Relaxed point defects in CaNaSiTe3 (C2/m)

Each is one defect in a periodic cell, named by the atoms that it adds and removes. Nearby atoms may have rearranged, and its site needn't be the most stable one. Unless it was free, the lattice is the bulk crystal's, which may come from another functional.

Na in place of one Te atom (Ca8Na9Si8Te23, charge +1), relaxed in r2SCAN:
48
Lattice="6.2416 -6.4851 -8.0713 6.2416 6.4851 -8.0713 8.8066 -6.4851 8.1219" pbc="T T T"
Na 11.157 -2.155 -12.224
Te 12.588 -4.357 -10.083
Te 12.34 0.048 -10.056
Te 8.736 -2.094 -10.022
Te 8.702 2.08 -10.013
Si 9.921 0.008 -9.283
Ca 10.049 -4.371 -8.267
Ca 17.525 -4.323 -8.072
Ca 13.724 -2.137 -8.081
Si 13.75 -6.437 -6.938
Si 9.951 -0.015 -6.948
Si 6.416 -6.074 -6.799
Te 11.325 -6.466 -6.162
Te 14.94 -4.359 -6.175
Te 11.073 -2.167 -6.227
Te 7.55 -0.038 -6.154
Te 11.169 2.051 -6.176
Te 7.438 4.541 -6.178
Te 18.943 -6.405 -6.137
Na 8.709 2.251 -4.159
Na 4.738 -4.27 -4.082
Na 12.578 -8.762 -4.036
Na 8.738 -6.554 -4.044
Na 12.576 -4.067 -4.034
Na 16.211 -2.174 -4.012
Na 8.783 -2.032 -4.022
Te 10.076 -8.528 -1.953
Te 13.653 -6.381 -2.016
Te 10.021 -4.384 -1.98
Te 6.309 -2.057 -1.979
Te 2.384 -0.01 -2.027
Te 9.911 0.061 -2.001
Te 13.849 -10.856 -1.886
Te 13.859 -2.009 -1.834
Si 11.283 -6.438 -1.178
Si 7.511 0.032 -1.213
Ca 14.944 -8.537 -0.087
Ca 7.486 -4.264 0.005
Ca 3.727 -2.172 -0.049
Ca 11.277 -2.082 -0.01
Ca 15.008 -4.248 0.082
Si 11.248 -6.448 1.162
Te 12.454 -8.544 1.905
Te 12.418 -4.358 1.921
Te 8.713 -2.017 1.911
Te 8.851 -6.456 1.951
Na 9.996 -4.281 4.062
Si 8.838 -6.423 7.079

Na in place of one Te atom (Ca8Na9Si8Te23, charge +3), relaxed in r2SCAN:
48
Lattice="6.2416 -6.4851 -8.0713 6.2416 6.4851 -8.0713 8.8066 -6.4851 8.1219" pbc="T T T"
Si 12.498 0.002 -14.988
Na 11.152 -2.228 -12.181
Te 8.706 -2.005 -10.111
Te 8.707 2.009 -10.112
Te 12.51 -4.328 -10.02
Te 12.369 0.001 -10.031
Si 9.955 0.002 -9.271
Ca 9.899 -4.115 -8.223
Ca 6.256 -2.114 -8.078
Ca 13.799 -2.126 -8.068
Ca 6.259 2.113 -8.076
Ca 17.64 -4.237 -8.017
Si 14.65 -6.485 -7.339
Si 9.998 -0.001 -6.924
Te 11.228 -2.08 -6.171
Te 11.225 2.081 -6.172
Te 18.914 -6.487 -6.081
Te 7.515 -4.424 -6.13
Te 15.026 -4.364 -6.148
Te 7.635 0 -6.06
Te 7.516 4.429 -6.132
Na 4.913 -4.254 -4.109
Na 8.763 -2.212 -4.055
Na 8.762 2.215 -4.053
Na 16.429 -2.132 -3.991
Na 12.717 -8.944 -3.908
Na 8.622 -6.483 -3.938
Na 12.716 -4.018 -3.907
Te 10.124 -8.55 -1.97
Te 13.711 -6.483 -2.027
Te 10.124 -4.418 -1.973
Te 13.943 -10.9 -1.866
Te 6.267 -2.158 -1.95
Te 13.945 -2.073 -1.864
Te 2.511 0 -1.925
Te 9.84 0.002 -1.69
Si 11.36 -6.483 -1.161
Si 7.251 0 -1.248
Ca 3.657 -2.37 -0.152
Ca 7.559 -4.358 0.004
Ca 11.4 -2.25 0.055
Si 11.32 -6.487 1.181
Te 8.786 -2.12 1.923
Te 12.562 -8.528 1.957
Te 8.93 -6.486 1.998
Te 12.563 -4.448 1.961
Na 10.187 -4.356 4.083
Si 8.904 -6.486 6.951

Na in place of one Te atom (Ca8Na9Si8Te23, charge +2, atomic moments summing to 0.4 μB), relaxed in r2SCAN:
48
Lattice="6.2416 -6.4851 -8.0713 6.2416 6.4851 -8.0713 8.8066 -6.4851 8.1219" pbc="T T T"
Si 12.39 0.026 -14.999
Na 11.16 -2.23 -12.136
Te 12.662 -4.342 -10.104
Te 12.335 0.069 -10.067
Te 8.736 -2.091 -10.021
Te 8.68 2.082 -10.01
Si 9.92 0.016 -9.287
Ca 10.15 -4.33 -8.314
Ca 13.742 -2.11 -8.075
Ca 17.505 -4.301 -8.045
Si 9.945 0.002 -6.953
Si 13.754 -6.431 -6.931
Te 11.317 -6.461 -6.185
Te 14.934 -4.35 -6.165
Te 11.085 -2.139 -6.236
Te 11.16 2.071 -6.18
Te 7.547 -0.019 -6.148
Te 7.469 4.519 -6.121
Te 18.844 -6.43 -6.018
Na 12.567 -8.732 -4.063
Na 12.526 -4.087 -4.086
Na 8.797 2.161 -4.102
Na 8.801 -6.584 -3.95
Na 4.726 -4.154 -3.985
Na 16.234 -2.197 -4.043
Na 8.837 -1.986 -4.004
Te 13.641 -6.334 -2.054
Te 10.009 -4.385 -1.976
Te 6.338 -2.047 -1.986
Te 2.367 0.013 -2.011
Te 9.95 0.056 -1.966
Te 13.831 -10.834 -1.872
Te 10.102 -8.535 -1.933
Te 13.824 -2.031 -1.892
Si 11.289 -6.425 -1.173
Si 7.539 0.035 -1.204
Ca 14.932 -8.435 -0.134
Ca 3.759 -2.175 -0.08
Ca 7.486 -4.265 0.017
Ca 11.248 -2.116 -0.012
Ca 14.999 -4.254 0.066
Si 11.26 -6.431 1.168
Te 12.485 -8.524 1.903
Te 12.44 -4.344 1.932
Te 8.711 -2.013 1.916
Te 8.868 -6.448 1.967
Na 9.995 -4.237 4.032
Si 8.79 -6.435 6.931

Ca in place of one Na atom (Ca9Na7Si8Te24, charge +1), relaxed in r2SCAN:
48
Lattice="6.2416 -6.4851 -8.0713 6.2416 6.4851 -8.0713 8.8066 -6.4851 8.1219" pbc="T T T"
Si 12.483 -0.014 -14.956
Na 11.243 -2.317 -12.109
Te 12.398 0.018 -10.1
Te 12.556 -4.419 -10.008
Te 8.806 -2.095 -10.001
Te 8.803 2.083 -10.042
Si 10.005 -0.014 -9.258
Ca 10.027 -4.321 -8.063
Ca 13.787 -2.179 -8.08
Ca 6.25 -2.15 -8.081
Ca 17.516 -4.334 -8.049
Si 13.744 -6.497 -6.895
Si 10.012 0.009 -6.916
Te 11.238 -2.064 -6.172
Te 11.208 2.089 -6.162
Te 11.357 -6.494 -6.08
Te 7.445 -4.402 -6.102
Te 14.959 -4.418 -6.146
Te 7.623 0.007 -6.104
Te 7.443 4.392 -6.141
Te 18.898 -6.469 -5.988
Na 12.526 -8.728 -4.013
Na 12.527 -4.252 -4.009
Ca 5.005 -4.182 -4.034
Na 8.861 -2.208 -4.02
Na 16.194 -2.213 -3.994
Na 8.792 2.247 -4.018
Te 2.387 0.006 -1.966
Te 9.938 -0.009 -1.959
Te 13.843 -10.883 -1.859
Te 10.102 -8.567 -1.893
Te 13.699 -6.49 -1.939
Te 10.097 -4.419 -1.876
Te 6.343 -2.1 -1.908
Te 13.817 -2.062 -1.847
Si 7.547 0.016 -1.166
Si 11.313 -6.496 -1.125
Ca 7.542 -4.337 0.032
Ca 15.03 -4.319 0.044
Ca 3.756 -2.151 0.009
Ca 11.268 -2.18 0.06
Si 11.27 -6.474 1.218
Te 8.714 -2.082 1.947
Te 12.475 -8.588 1.967
Te 8.88 -6.5 2.012
Te 12.499 -4.422 1.988
Na 10.027 -4.244 4.075
Si 8.804 -6.474 6.966

Ca in place of one Si atom (Ca9Na8Si7Te24, charge +2), loosely relaxed in r2SCAN:
48
Lattice="6.2416 -6.4851 -8.0713 6.2416 6.4851 -8.0713 8.8066 -6.4851 8.1219" pbc="T T T"
Na 11.141 -2.662 -11.967
Te 8.761 2.097 -10.148
Te 8.758 -2.09 -9.993
Te 12.341 0.01 -10.011
Te 12.485 -4.447 -9.848
Si 9.9 0.036 -9.285
Ca 17.263 -4.165 -8.142
Ca 6.241 -2.245 -7.985
Ca 13.669 -2.139 -8.011
Ca 9.933 -4.192 -7.87
Si 9.906 0.083 -6.937
Si 13.781 -6.513 -6.812
Te 20.146 -6.959 -6.75
Te 7.5 0.068 -6.19
Te 10.921 2.27 -6.156
Te 11.319 -6.554 -6.107
Te 14.918 -4.399 -6.067
Te 11.26 -1.845 -6.076
Te 7.274 4.36 -6.138
Te 7.583 -4.146 -5.93
Na 12.564 -8.856 -4.067
Ca 8.587 -6.348 -4.131
Na 12.411 -4.28 -4.106
Na 5.115 -4.029 -4.07
Na 8.727 -2.033 -4.106
Na 16.295 -2.13 -4.003
Na 8.579 2.006 -3.968
Te 13.764 -2.197 -2.137
Te 9.913 -8.482 -2.042
Te 13.607 -6.586 -2.018
Te 9.979 -4.423 -1.943
Te 6.303 -2.075 -1.878
Te 9.893 0.002 -1.879
Te 13.625 -10.914 -1.778
Te 2.092 0.111 -1.738
Si 11.253 -6.485 -1.174
Si 14.7 -0.111 -1.118
Si 7.491 -0.026 -1.074
Ca 3.66 -2.1 -0.158
Ca 14.993 -4.392 -0.121
Ca 11.319 -2.223 -0.078
Ca 7.402 -4.28 0.116
Si 11.193 -6.499 1.164
Te 12.384 -8.591 1.903
Te 12.452 -4.435 1.853
Te 8.824 -6.471 1.999
Te 8.819 -2.072 1.966
Na 9.927 -4.267 4.12

Ca in place of one Si atom (Ca9Na8Si7Te24, charge +4), loosely relaxed in r2SCAN:
48
Lattice="6.2416 -6.4851 -8.0713 6.2416 6.4851 -8.0713 8.8066 -6.4851 8.1219" pbc="T T T"
Te 12.092 -0.134 -14.819
Na 11.177 -2.591 -11.99
Te 8.719 -2.11 -10.074
Te 12.288 0.04 -10.052
Te 8.654 2.061 -10.124
Te 12.485 -4.457 -9.919
Si 9.839 0.003 -9.323
Ca 9.94 -4.252 -8.068
Ca 17.297 -4.155 -8.023
Ca 13.638 -2.15 -8.04
Si 9.839 0.002 -6.97
Si 13.715 -6.467 -6.795
Te 11.242 -6.53 -6.159
Te 10.821 2.201 -6.155
Te 7.684 4.261 -6.172
Te 14.863 -4.363 -6.057
Te 7.3 -4.321 -6.056
Te 11.128 -1.994 -6.143
Te 7.459 -0.15 -6.133
Na 12.484 -8.815 -4.053
Na 12.441 -4.18 -4.054
Ca 8.684 -6.484 -4.028
Na 16.206 -2.224 -4.026
Na 4.901 -3.868 -3.895
Na 8.903 -1.964 -3.941
Na 8.571 1.915 -3.942
Te 13.565 -6.457 -2.056
Te 9.968 -8.531 -1.985
Te 2.262 0.09 -2.005
Te 9.889 -4.454 -1.946
Te 6.46 -2.113 -1.915
Te 13.649 -10.951 -1.777
Te 13.745 -2.15 -1.768
Te 9.923 0.078 -1.799
Si 11.235 -6.473 -1.149
Si 7.502 0.007 -1.057
Ca 3.787 -2.136 -0.299
Ca 14.929 -8.597 -0.101
Ca 14.99 -4.46 0.022
Ca 11.052 -2.273 -0.045
Ca 7.341 -4.325 0.174
Si 11.165 -6.459 1.192
Te 12.438 -8.507 1.913
Te 12.389 -4.366 1.89
Te 8.792 -6.505 2.019
Te 8.68 -2.055 2.017
Na 9.906 -4.221 4.041
Si 8.694 -6.519 6.832

Ca in place of one Si atom (Ca9Na8Si7Te24, charge -2), relaxed in r2SCAN:
48
Lattice="6.2416 -6.4851 -8.0713 6.2416 6.4851 -8.0713 8.8066 -6.4851 8.1219" pbc="T T T"
Ca 12.5 0.002 -14.432
Na 11.188 -2.393 -12.15
Te 12.389 0.002 -10.187
Te 12.522 -4.427 -9.978
Te 8.807 -2.106 -10.026
Te 8.805 2.106 -10.028
Si 10.007 0.001 -9.323
Ca 13.767 -2.148 -8.168
Ca 6.27 -2.215 -8.075
Ca 6.269 2.215 -8.076
Ca 17.584 -4.388 -7.977
Ca 9.929 -4.327 -8.004
Si 10.029 -0.001 -6.984
Si 13.717 -6.486 -6.869
Te 14.878 -4.353 -6.181
Te 11.315 -2.028 -6.226
Te 7.649 0.001 -6.201
Te 11.318 2.026 -6.228
Te 11.337 -6.486 -6.035
Te 7.641 -3.984 -5.95
Te 7.637 3.985 -5.951
Te 18.412 -6.487 -5.821
Na 4.945 -4.099 -4.083
Na 12.528 -8.776 -4.014
Na 12.536 -4.191 -4.009
Na 16.251 -2.227 -3.998
Na 8.847 -2.09 -4.017
Na 8.852 2.092 -4.022
Te 2.421 0 -2.057
Te 13.813 -10.861 -1.977
Te 13.814 -2.105 -1.975
Te 10.125 -8.582 -1.897
Te 13.713 -6.487 -1.949
Te 10.125 -4.39 -1.898
Te 6.277 -2.061 -1.908
Te 9.898 0.002 -1.914
Si 11.324 -6.485 -1.161
Si 7.484 -0.002 -1.131
Ca 7.528 -4.337 -0.097
Ca 3.685 -2.159 0.067
Ca 11.341 -2.096 0.093
Si 11.281 -6.487 1.17
Te 12.481 -8.555 1.948
Te 8.88 -6.488 1.929
Te 12.477 -4.414 1.944
Te 8.636 -2.134 1.889
Na 10.009 -4.262 4.073
Si 8.8 -6.482 7

Ca in place of one Si atom (Ca9Na8Si7Te24, charge -4), relaxed in r2SCAN:
48
Lattice="6.2416 -6.4851 -8.0713 6.2416 6.4851 -8.0713 8.8066 -6.4851 8.1219" pbc="T T T"
Ca 12.679 0 -13.785
Na 11.003 -2.327 -11.914
Te 12.927 0.001 -10.34
Te 12.555 -4.43 -9.989
Te 8.56 -2.3 -9.971
Te 8.556 2.296 -9.973
Si 9.964 -0.001 -9.919
Ca 13.8 -2.101 -8.253
Ca 9.896 -4.295 -7.999
Ca 6.219 -2.198 -8.031
Ca 6.218 2.201 -8.029
Ca 17.587 -4.392 -7.846
Si 10.04 -0.003 -7.456
Si 13.703 -6.483 -6.829
Te 11.321 -1.977 -6.392
Te 11.319 1.975 -6.399
Te 7.747 0.003 -6.336
Te 14.856 -4.335 -6.146
Te 11.328 -6.484 -5.997
Te 7.635 -3.889 -5.914
Te 7.641 3.892 -5.917
Te 18.49 -6.489 -5.752
Na 8.949 -1.971 -4.11
Na 8.95 1.975 -4.107
Na 12.568 -8.862 -3.973
Na 12.573 -4.105 -3.965
Na 4.76 -4.158 -3.842
Na 16.204 -2.122 -3.825
Te 13.717 -6.485 -1.932
Te 10.226 -4.313 -1.854
Te 6.319 -2.057 -1.921
Te 2.374 0.001 -1.851
Te 13.763 -10.953 -1.764
Te 10.23 -8.655 -1.848
Te 13.763 -2.013 -1.76
Te 9.915 0.003 -1.812
Si 11.334 -6.482 -1.139
Si 7.479 0.001 -1.096
Ca 7.561 -4.384 -0.181
Ca 3.657 -2.191 0.066
Ca 11.341 -2.094 0.221
Si 11.276 -6.485 1.208
Te 8.614 -2.147 1.924
Te 8.869 -6.487 1.953
Te 12.458 -4.427 2.049
Te 12.463 -8.539 2.051
Na 9.962 -4.366 4.244
Si 8.799 -6.483 7.441

Ca in place of one Si atom (Ca9Na8Si7Te24, charge +3, atomic moments summing to 0.6 μB), loosely relaxed in r2SCAN:
48
Lattice="6.2416 -6.4851 -8.0713 6.2416 6.4851 -8.0713 8.8066 -6.4851 8.1219" pbc="T T T"
Te 11.786 -0.306 -14.784
Na 11.164 -2.625 -11.998
Te 8.706 2.079 -10.133
Te 8.739 -2.101 -10.043
Te 12.314 0.025 -10.041
Te 12.475 -4.457 -9.894
Si 9.871 0.017 -9.308
Ca 17.273 -4.139 -8.106
Ca 9.921 -4.24 -7.984
Ca 13.637 -2.147 -8.035
Si 9.877 0.04 -6.956
Si 13.75 -6.487 -6.804
Te 7.482 -0.021 -6.163
Te 11.285 -6.543 -6.126
Te 14.897 -4.377 -6.072
Te 11.168 -1.947 -6.116
Te 10.903 2.215 -6.149
Te 7.519 4.273 -6.139
Te 7.444 -4.196 -5.992
Ca 8.638 -6.398 -4.112
Na 12.443 -4.222 -4.087
Na 12.522 -8.837 -4.046
Na 4.992 -3.909 -3.974
Na 16.22 -2.182 -4.012
Na 8.777 -2.015 -4.03
Na 8.58 1.96 -3.957
Te 9.926 -8.491 -2.033
Te 13.582 -6.519 -2.038
Te 9.935 -4.424 -1.954
Te 13.74 -2.183 -1.951
Te 6.382 -2.095 -1.887
Te 2.186 0.075 -1.859
Te 9.904 0.045 -1.848
Te 13.656 -10.948 -1.743
Si 11.236 -6.472 -1.171
Si 14.834 -0.094 -1.136
Si 7.494 -0.005 -1.066
Ca 3.737 -2.139 -0.21
Ca 11.181 -2.231 -0.057
Ca 14.987 -8.643 0.013
Ca 14.985 -4.422 -0.05
Ca 7.378 -4.307 0.14
Si 11.169 -6.472 1.169
Te 12.401 -8.539 1.9
Te 12.407 -4.393 1.873
Te 8.799 -6.492 2.002
Te 8.748 -2.063 1.993
Na 9.92 -4.265 4.086

Ca in place of one Si atom (Ca9Na8Si7Te24, charge +1, atomic moments summing to 0.5 μB), loosely relaxed in r2SCAN:
48
Lattice="6.2416 -6.4851 -8.0713 6.2416 6.4851 -8.0713 8.8066 -6.4851 8.1219" pbc="T T T"
Na 11.206 -2.528 -12.066
Te 8.775 2.095 -10.083
Te 8.777 -2.095 -10.005
Te 12.363 0.005 -10.005
Te 12.45 -4.433 -9.884
Si 9.924 0.016 -9.268
Ca 17.454 -4.342 -8.088
Ca 6.256 -2.258 -7.99
Ca 13.718 -2.18 -8.031
Ca 9.905 -4.23 -7.888
Si 13.79 -6.504 -6.852
Si 9.964 0.043 -6.923
Te 19.645 -6.678 -6.803
Te 7.551 0.052 -6.192
Te 11.342 -6.515 -6.087
Te 14.971 -4.416 -6.101
Te 11.269 -1.936 -6.102
Te 11.087 2.162 -6.145
Te 7.306 4.351 -6.059
Te 7.555 -4.206 -5.931
Ca 8.58 -6.432 -4.152
Na 12.556 -8.783 -4.079
Na 12.478 -4.259 -4.081
Na 5.07 -4.142 -4.124
Na 8.68 -2.072 -4.118
Na 8.581 2.119 -4.065
Na 16.302 -2.101 -3.954
Te 13.762 -2.169 -2.079
Te 9.991 -8.544 -2
Te 13.647 -6.538 -1.982
Te 9.988 -4.463 -1.982
Te 9.837 0.013 -1.961
Te 13.689 -10.829 -1.936
Te 6.213 -2.063 -1.867
Te 2.012 0.072 -1.605
Si 11.276 -6.505 -1.173
Si 7.45 -0.017 -1.118
Si 14.573 -0.032 -1.016
Ca 11.269 -2.184 -0.115
Ca 15.01 -4.315 -0.026
Ca 3.611 -2.138 0.005
Ca 7.437 -4.279 0.064
Si 11.209 -6.497 1.163
Te 12.406 -8.583 1.913
Te 12.42 -4.405 1.858
Te 8.8 -2.074 1.942
Te 8.834 -6.482 1.98
Na 9.981 -4.321 4.127

Ca in place of one Si atom (Ca9Na8Si7Te24, charge -1, atomic moments summing to 0.5 μB), relaxed in r2SCAN:
48
Lattice="6.2416 -6.4851 -8.0713 6.2416 6.4851 -8.0713 8.8066 -6.4851 8.1219" pbc="T T T"
Ca 12.443 -0.001 -14.968
Na 11.264 -2.225 -12.188
Te 12.406 0 -10.097
Te 12.496 -4.42 -9.971
Te 8.823 -2.088 -9.989
Te 8.82 2.088 -9.992
Si 10.026 0.001 -9.247
Ca 13.761 -2.145 -8.125
Ca 9.962 -4.267 -7.961
Ca 6.328 -2.168 -7.99
Ca 6.327 2.167 -7.993
Ca 17.498 -4.384 -7.921
Si 13.683 -6.483 -6.874
Si 10.038 -0.003 -6.906
Te 11.296 -6.486 -6.055
Te 14.836 -4.361 -6.141
Te 11.327 -2.025 -6.148
Te 7.665 0.002 -6.088
Te 11.324 2.021 -6.148
Te 7.616 -4.108 -5.971
Te 7.617 4.106 -5.974
Te 18.462 -6.488 -5.856
Na 5.023 -4.268 -4.116
Na 16.312 -2.372 -4.065
Na 12.444 -8.691 -4.036
Na 12.447 -4.28 -4.032
Na 8.807 -2.173 -4.015
Na 8.808 2.175 -4.01
Te 2.447 0.001 -2.107
Te 13.805 -10.824 -1.952
Te 13.803 -2.15 -1.951
Te 10.135 -8.579 -1.855
Te 13.724 -6.486 -1.911
Te 10.135 -4.384 -1.857
Te 6.253 -2.07 -1.9
Te 9.881 0.001 -1.906
Si 11.332 -6.481 -1.113
Si 7.464 -0.002 -1.138
Ca 7.522 -4.338 -0.052
Ca 3.72 -2.221 0.11
Ca 11.256 -2.1 0.151
Si 11.307 -6.486 1.219
Te 8.595 -2.117 1.933
Te 12.513 -8.569 1.97
Te 8.909 -6.484 1.991
Te 12.513 -4.403 1.966
Na 10.074 -4.111 4.007
Si 8.794 -6.487 6.411

Ca in place of one Si atom (Ca9Na8Si7Te24, charge -3, atomic moments summing to 0.5 μB), loosely relaxed in r2SCAN:
48
Lattice="6.2416 -6.4851 -8.0713 6.2416 6.4851 -8.0713 8.8066 -6.4851 8.1219" pbc="T T T"
Ca 12.596 0.002 -13.934
Na 11.037 -2.432 -12.046
Te 12.567 0.003 -10.27
Te 12.542 -4.43 -9.979
Te 8.691 -2.219 -9.987
Te 8.686 2.219 -9.987
Si 9.98 0.001 -9.568
Ca 13.782 -2.12 -8.222
Ca 9.926 -4.311 -7.986
Ca 6.261 -2.194 -8.042
Ca 6.26 2.198 -8.043
Ca 17.585 -4.389 -7.899
Si 10.051 -0.002 -7.184
Si 13.72 -6.483 -6.841
Te 11.34 -1.998 -6.293
Te 11.335 1.998 -6.295
Te 14.867 -4.333 -6.159
Te 7.718 0.002 -6.23
Te 11.346 -6.486 -6.002
Te 7.653 -3.916 -5.925
Te 7.655 3.922 -5.929
Te 18.433 -6.486 -5.761
Na 12.576 -8.835 -3.958
Na 4.795 -4.054 -3.969
Na 12.58 -4.143 -3.957
Na 8.922 -2.041 -4.036
Na 8.914 2.04 -4.035
Na 16.205 -2.137 -3.882
Te 10.17 -8.624 -1.88
Te 13.724 -6.486 -1.933
Te 10.169 -4.347 -1.879
Te 6.304 -2.054 -1.913
Te 2.391 -0.001 -1.896
Te 13.806 -10.922 -1.807
Te 13.801 -2.045 -1.809
Te 9.922 0.002 -1.847
Si 11.327 -6.485 -1.164
Si 7.494 0.001 -1.107
Ca 7.54 -4.361 -0.149
Ca 3.687 -2.173 0.081
Ca 11.34 -2.094 0.172
Si 11.271 -6.486 1.176
Te 8.866 -6.485 1.926
Te 8.625 -2.148 1.914
Te 12.465 -8.541 1.995
Te 12.462 -4.427 1.992
Na 9.968 -4.347 4.191
Si 8.81 -6.485 7.35

Ca in place of one Te atom (Ca9Na8Si8Te23, charge +2), relaxed in r2SCAN:
48
Lattice="6.2416 -6.4851 -8.0713 6.2416 6.4851 -8.0713 8.8066 -6.4851 8.1219" pbc="T T T"
Na 11.088 -2.215 -12.214
Te 12.603 -4.348 -10.095
Te 8.727 -2.089 -10.057
Te 12.362 0.063 -10.067
Te 8.696 2.085 -10.029
Si 9.907 0.008 -9.321
Ca 10.066 -4.345 -8.293
Ca 17.538 -4.348 -8.054
Ca 13.711 -2.146 -8.073
Si 9.974 -0.016 -6.98
Si 13.75 -6.426 -6.91
Si 6.456 -6.145 -6.687
Te 11.284 -6.453 -6.162
Te 14.944 -4.351 -6.16
Te 11.07 -2.166 -6.236
Te 7.567 -0.04 -6.197
Te 11.184 2.041 -6.18
Te 18.974 -6.392 -6.07
Te 7.431 4.435 -6.13
Ca 8.666 -6.526 -4.108
Na 4.716 -4.181 -4.071
Na 8.729 2.124 -4.148
Na 12.625 -8.831 -4.026
Na 12.604 -3.975 -4.027
Na 16.2 -2.131 -4.003
Na 8.78 -1.966 -4.031
Te 13.634 -6.363 -2.084
Te 10.055 -8.524 -2.013
Te 9.996 -4.382 -2.041
Te 6.305 -2.05 -1.982
Te 2.414 -0.017 -1.994
Te 9.899 0.054 -1.955
Te 13.896 -10.875 -1.814
Te 13.883 -1.978 -1.766
Si 11.28 -6.43 -1.221
Si 7.486 0.037 -1.191
Ca 14.935 -8.474 -0.126
Ca 3.742 -2.196 -0.052
Ca 7.484 -4.242 0.011
Ca 11.286 -2.049 0.027
Ca 14.994 -4.293 0.051
Si 11.219 -6.444 1.125
Te 12.438 -8.528 1.858
Te 8.832 -6.453 1.922
Te 12.404 -4.37 1.888
Te 8.707 -2.007 1.931
Na 10.005 -4.336 4.068
Si 8.9 -6.421 7.163

Ca in place of one Te atom (Ca9Na8Si8Te23, charge +4), relaxed in r2SCAN:
48
Lattice="6.2416 -6.4851 -8.0713 6.2416 6.4851 -8.0713 8.8066 -6.4851 8.1219" pbc="T T T"
Si 12.493 0.002 -14.965
Na 11.063 -2.287 -12.182
Te 8.665 -2.017 -10.117
Te 8.672 2.02 -10.11
Te 12.519 -4.322 -10.037
Te 12.329 0.001 -9.977
Si 9.875 -0.001 -9.268
Ca 9.915 -4.108 -8.237
Ca 6.243 -2.091 -8.064
Ca 6.247 2.093 -8.063
Ca 17.643 -4.264 -8.026
Ca 13.787 -2.154 -8.036
Si 14.64 -6.485 -7.341
Si 9.99 -0.003 -6.92
Te 15.056 -4.373 -6.153
Te 11.211 -2.085 -6.169
Te 11.216 2.075 -6.167
Te 18.918 -6.485 -6.059
Te 7.531 -4.426 -6.085
Te 7.625 0.002 -6.059
Te 7.53 4.432 -6.082
Na 4.821 -4.196 -4.111
Na 8.784 -2.121 -4.032
Na 16.412 -2.096 -3.993
Na 8.789 2.129 -4.03
Na 12.781 -8.968 -3.932
Ca 8.492 -6.482 -3.854
Na 12.781 -3.993 -3.933
Te 10.113 -8.54 -2.013
Te 13.709 -6.483 -2.039
Te 10.113 -4.422 -2.015
Te 6.273 -2.164 -1.967
Te 2.525 -0.004 -1.91
Te 13.966 -10.898 -1.835
Te 13.965 -2.073 -1.832
Te 9.837 0.002 -1.688
Si 11.37 -6.481 -1.173
Si 7.237 -0.001 -1.249
Ca 3.677 -2.377 -0.155
Ca 7.547 -4.331 0.032
Ca 11.401 -2.22 0.05
Si 11.289 -6.485 1.17
Te 12.529 -8.528 1.932
Te 12.534 -4.446 1.934
Te 8.809 -2.114 1.915
Te 8.904 -6.486 1.985
Na 10.172 -4.396 4.077
Si 8.926 -6.485 6.972

Ca in place of one Te atom (Ca9Na8Si8Te23, charge -2), relaxed in r2SCAN:
48
Lattice="6.2416 -6.4851 -8.0713 6.2416 6.4851 -8.0713 8.8066 -6.4851 8.1219" pbc="T T T"
Si 12.505 0 -14.995
Na 11.24 -2.288 -12.05
Te 12.568 -4.372 -10.033
Te 8.845 -2.066 -10.002
Te 12.488 -0.003 -9.983
Te 8.849 2.068 -10.007
Si 10.075 0.001 -9.222
Ca 10.129 -4.383 -8.161
Ca 6.337 -2.161 -8.122
Ca 6.34 2.159 -8.127
Ca 17.503 -4.342 -7.968
Ca 13.854 -2.307 -7.966
Si 10.091 0.002 -6.879
Si 11.758 -6.488 -6.672
Te 7.552 -4.437 -6.116
Te 15.221 -4.247 -6.101
Te 11.191 -2.154 -6.114
Te 7.66 0 -6.144
Te 11.187 2.162 -6.119
Te 7.552 4.437 -6.12
Te 18.969 -6.492 -5.992
Ca 9.653 -6.486 -4.727
Na 12.831 -8.439 -4.451
Na 12.825 -4.529 -4.445
Na 16.243 -2.246 -4.146
Na 5.003 -4.215 -3.981
Na 8.859 -1.897 -3.835
Na 8.853 1.906 -3.836
Te 10.21 -8.51 -2.11
Te 10.214 -4.465 -2.117
Te 2.38 0.009 -2.082
Te 13.834 -6.489 -2.002
Te 6.325 -2.108 -1.97
Te 13.843 -10.893 -1.855
Te 13.85 -2.076 -1.86
Te 9.514 0.007 -1.406
Si 11.449 -6.487 -1.215
Si 6.903 0 -0.524
Ca 3.885 -2.097 -0.099
Ca 7.609 -4.179 0.096
Ca 11.261 -2.142 0.092
Si 11.382 -6.484 1.131
Te 12.647 -8.527 1.881
Te 8.989 -6.484 1.86
Te 12.647 -4.439 1.876
Te 8.977 -2.24 1.959
Na 9.986 -4.232 3.926
Si 8.836 -6.483 6.923

Ca in place of one Te atom (Ca9Na8Si8Te23, charge -4), loosely relaxed in r2SCAN:
48
Lattice="6.2416 -6.4851 -8.0713 6.2416 6.4851 -8.0713 8.8066 -6.4851 8.1219" pbc="T T T"
Si 12.506 0.006 -15.023
Na 11.349 -2.396 -11.912
Te 12.606 -4.398 -9.99
Te 8.832 -2.066 -9.976
Te 12.483 -0.002 -9.98
Te 8.821 2.059 -9.991
Si 10.068 0.001 -9.205
Ca 10.197 -4.463 -8.147
Ca 17.523 -4.424 -8.14
Ca 13.776 -2.341 -8.056
Ca 6.338 -2.145 -8.085
Ca 6.336 2.15 -8.095
Si 13.436 -6.503 -7.788
Si 10.127 0.004 -6.854
Si 11.438 -6.513 -6.385
Te 15.149 -4.382 -6.245
Te 7.664 0.007 -6.157
Te 7.499 -4.405 -6.131
Te 11.175 -2.201 -6.121
Te 11.158 2.224 -6.135
Te 7.49 4.409 -6.14
Te 18.968 -6.486 -6.04
Na 12.746 -8.406 -4.474
Ca 9.365 -6.491 -4.528
Na 12.734 -4.609 -4.494
Na 16.202 -2.351 -4.229
Na 5.108 -4.104 -3.844
Na 8.778 -1.842 -3.772
Na 8.775 1.852 -3.761
Te 10.167 -8.537 -2.07
Te 10.17 -4.428 -2.079
Te 2.427 0.015 -2.136
Te 10.394 0.006 -2.063
Te 13.788 -6.489 -1.96
Te 13.984 -10.83 -1.877
Te 6.362 -2.084 -1.928
Te 13.989 -2.131 -1.884
Si 11.378 -6.482 -1.222
Ca 11.283 -2.055 -0.078
Ca 3.936 -2.027 -0.101
Ca 7.528 -4.141 0.007
Si 11.316 -6.481 1.117
Te 12.551 -8.557 1.844
Te 12.552 -4.402 1.838
Te 8.907 -2.103 1.817
Te 8.919 -6.477 1.853
Na 9.971 -4.122 3.852
Si 8.897 -6.48 6.888
